Relaxed point defects in InPb2I5 (I4/mcm)

Each is one defect in a periodic cell, named by the atoms that it adds and removes. Nearby atoms may have rearranged, and its site needn't be the most stable one. Unless it was free, the lattice is the bulk crystal's, which may come from another functional.

One interstitial H atom (HI30In6Pb12, charge +1), loosely relaxed in r2SCAN+rVV10:
49
Lattice="4.4278 4.4278 7.545 -8.8555 8.8555 0 -13.2833 -4.4278 7.545" pbc="T T T"
I -8.851 8.854 0.001
I -3.047 1.371 2.153
I -7.472 3.091 2.207
I -10.235 5.798 2.199
I -5.817 7.476 2.185
In -8.702 8.875 3.731
In -4.402 4.66 3.787
I -5.813 1.365 5.409
I -10.256 3.08 5.441
I -1.369 3.102 5.407
I -16.336 5.828 5.409
I -7.466 5.819 5.418
I -11.912 7.496 5.405
I -3.063 7.472 5.44
I -5.836 10.208 5.426
Pb -11.896 1.402 7.453
Pb -2.973 1.461 7.495
Pb -7.386 3.001 7.506
Pb -10.294 5.914 7.504
Pb -14.697 7.489 7.469
I -8.869 0.019 7.635
Pb -16.277 2.974 7.559
I -4.439 4.438 7.59
I -13.295 4.452 7.605
Pb -19.161 5.873 7.564
Pb -5.851 7.443 7.576
I -8.869 8.864 7.593
Pb -2.996 10.217 7.603
Pb -14.642 -1.38 7.739
Pb -1.494 5.848 7.676
Pb -7.432 11.795 7.652
I -11.927 -1.387 9.746
I -14.694 1.362 9.724
I -5.827 1.399 9.731
I -1.4 3.064 9.723
I -16.308 5.821 9.732
I -7.483 5.795 9.731
I -11.897 7.512 9.727
I -10.298 3.034 9.82
In -13.425 4.846 11.217
In -8.602 -0.269 11.277
In -4.537 4.238 11.292
H -11.084 2.216 11.388
In -8.895 8.765 11.355
I -11.835 1.435 12.868
I -7.451 3.099 12.979
I -10.197 5.843 12.951
I -14.688 7.502 12.954
I -13.28 4.447 15.05

One interstitial H atom (HI30In6Pb12, charge -1), loosely relaxed in r2SCAN+rVV10:
49
Lattice="4.4278 4.4278 7.545 -8.8555 8.8555 0 -13.2833 -4.4278 7.545" pbc="T T T"
I -8.882 8.828 0.057
I -3.08 1.332 2.221
I -7.491 3.054 2.216
I -10.237 5.777 2.17
I -5.824 7.451 2.232
In -8.67 9.169 3.659
In -4.483 4.63 3.823
I -5.737 1.324 5.408
I -10.287 3.058 5.415
I -1.402 3.06 5.394
I -15.813 5.608 5.382
I -7.447 5.76 5.43
I -11.877 7.379 5.423
I -5.812 10.228 5.412
I -3.091 7.44 5.473
Pb -10.201 -2.922 6.771
I -8.853 -0.09 7.42
Pb -11.884 1.392 7.529
Pb -2.984 1.406 7.462
Pb -7.421 2.956 7.486
Pb -10.231 5.803 7.54
I -8.83 8.814 7.49
Pb -14.781 -1.343 7.643
Pb 1.472 3.093 7.614
I -4.432 4.369 7.611
Pb -14.537 7.414 7.613
Pb -5.873 7.422 7.628
I -0.059 8.854 7.565
Pb -16.395 3.109 7.677
Pb -1.452 5.83 7.672
Pb -3.04 10.28 7.695
I -13.168 4.381 7.846
I -11.948 -1.348 9.689
I -5.947 1.268 9.689
I -10.156 2.873 9.697
I -1.33 2.979 9.658
I -7.464 5.727 9.728
I -16.286 5.8 9.729
I -11.831 7.528 9.722
I -14.761 1.385 9.773
In -8.731 8.667 11.203
In -9.23 -0.047 11.302
In -13.482 4.486 11.301
In -4.382 3.757 11.505
H -5.247 2.182 12.605
I -7.976 3.142 12.939
I -14.654 7.45 12.939
I -11.93 1.388 13.001
I -10.338 5.97 13.024

One interstitial H atom (HI30In6Pb12, atomic moments summing to 0.6 μB), relaxed in r2SCAN+rVV10:
49
Lattice="4.4278 4.4278 7.545 -8.8555 8.8555 0 -13.2833 -4.4278 7.545" pbc="T T T"
I -8.882 8.73 0.097
I -3.071 1.282 2.212
I -7.499 3.024 2.184
I -10.319 5.702 2.208
I -5.849 7.364 2.215
In -8.109 0.154 3.446
In -4.378 4.577 3.695
In -8.909 8.994 3.709
H -9.622 -0.283 4.275
I -1.475 2.991 5.441
I -11.971 7.384 5.445
I -5.811 10.113 5.437
I -5.838 1.325 5.484
I -10.277 2.998 5.451
I -16.347 5.729 5.468
I -7.442 5.668 5.463
I -3.108 7.321 5.454
Pb -11.873 1.361 7.548
Pb -19.145 5.825 7.503
Pb -10.238 5.78 7.522
Pb -1.329 5.81 7.499
I -8.888 8.74 7.497
Pb -14.724 -1.435 7.565
I -8.924 -0.104 7.621
Pb -3.029 1.303 7.554
Pb -16.301 3.039 7.595
Pb 1.468 2.973 7.576
I -13.321 4.329 7.632
Pb -14.733 7.389 7.618
Pb -5.89 7.413 7.562
I -0.067 8.749 7.571
Pb -3.04 10.224 7.591
Pb -7.422 3.005 7.705
I -4.428 4.292 7.749
I -14.758 1.284 9.729
I -1.293 2.8 9.741
I -7.513 5.755 9.735
I -11.9 7.378 9.738
I -11.968 -1.493 9.753
I -5.89 1.22 9.794
I -10.292 2.948 9.771
I -16.341 5.717 9.761
In -8.868 0.051 11.207
In -13.282 4.573 11.249
In -8.726 8.723 11.293
I -11.953 1.279 13.002
I -7.628 2.941 13.024
I -10.306 5.721 13.007
I -14.704 7.41 12.994
